Relaxed surfaces of NTi2Cd4 (P-3m1)

Miller indices refer to the conventional cell with roughly a = 3.1 Å, c = 14.8 Å. A slab's termination, or an adsorbate's site, needn't be the most stable one. Unless it was free, the lattice is the bulk crystal's, which may come from another functional.

A (0001) slab (4 Cd, 1 N and 2 Ti atoms), relaxed in r2SCAN:
7
Lattice="3.1025 0 0 -1.5512 2.6868 0 0 0 26.4914" pbc="T T F"
Cd 1.551 0.896 7.138
Cd 0 1.791 9.775
Ti 1.551 0.896 12.167
N 0 0 13.246
Ti 0 1.791 14.324
Cd 1.551 0.896 16.716
Cd 0 1.791 19.354

A (01-13) slab (20 Cd, 5 N and 10 Ti atoms), relaxed in r2SCAN:
35
Lattice="3.1025 0 0 -1.5512 16.3699 0 0 0 24.5599" pbc="T T F"
Cd 1.551 6.786 7.132
Cd 1.551 9.96 7.342
Cd 0.001 1.265 7.463
Ti 0 12.489 7.538
Cd 0 4.245 7.598
N 1.551 13.797 7.556
Ti 0 15.13 7.918
Cd 0 8.165 9.427
Ti 1.551 13.684 9.712
Cd 1.551 2.598 9.778
Cd 0 11.128 10.044
N 0 15.074 9.978
Cd 1.551 5.659 10.15
Ti 0 0.083 10.229
Cd 1.551 9.413 11.972
Ti 0 14.993 12.043
Cd 0 3.901 12.124
N 0 0 12.28
Cd 1.552 12.469 12.436
Ti 1.551 1.377 12.517
Cd 0 6.957 12.588
Ti 1.551 16.287 14.331
Cd 0 10.711 14.41
Cd 1.551 5.242 14.516
N 1.551 1.296 14.582
Ti 0 2.686 14.848
Cd 0 13.772 14.782
Cd 1.551 8.204 15.133
Ti 1.551 1.24 16.642
N 0 2.573 17.004
Ti 1.551 3.881 17.022
Cd 1.552 12.125 16.962
Cd 1.551 15.105 17.097
Cd 0 6.41 17.218
Cd 0 9.583 17.428
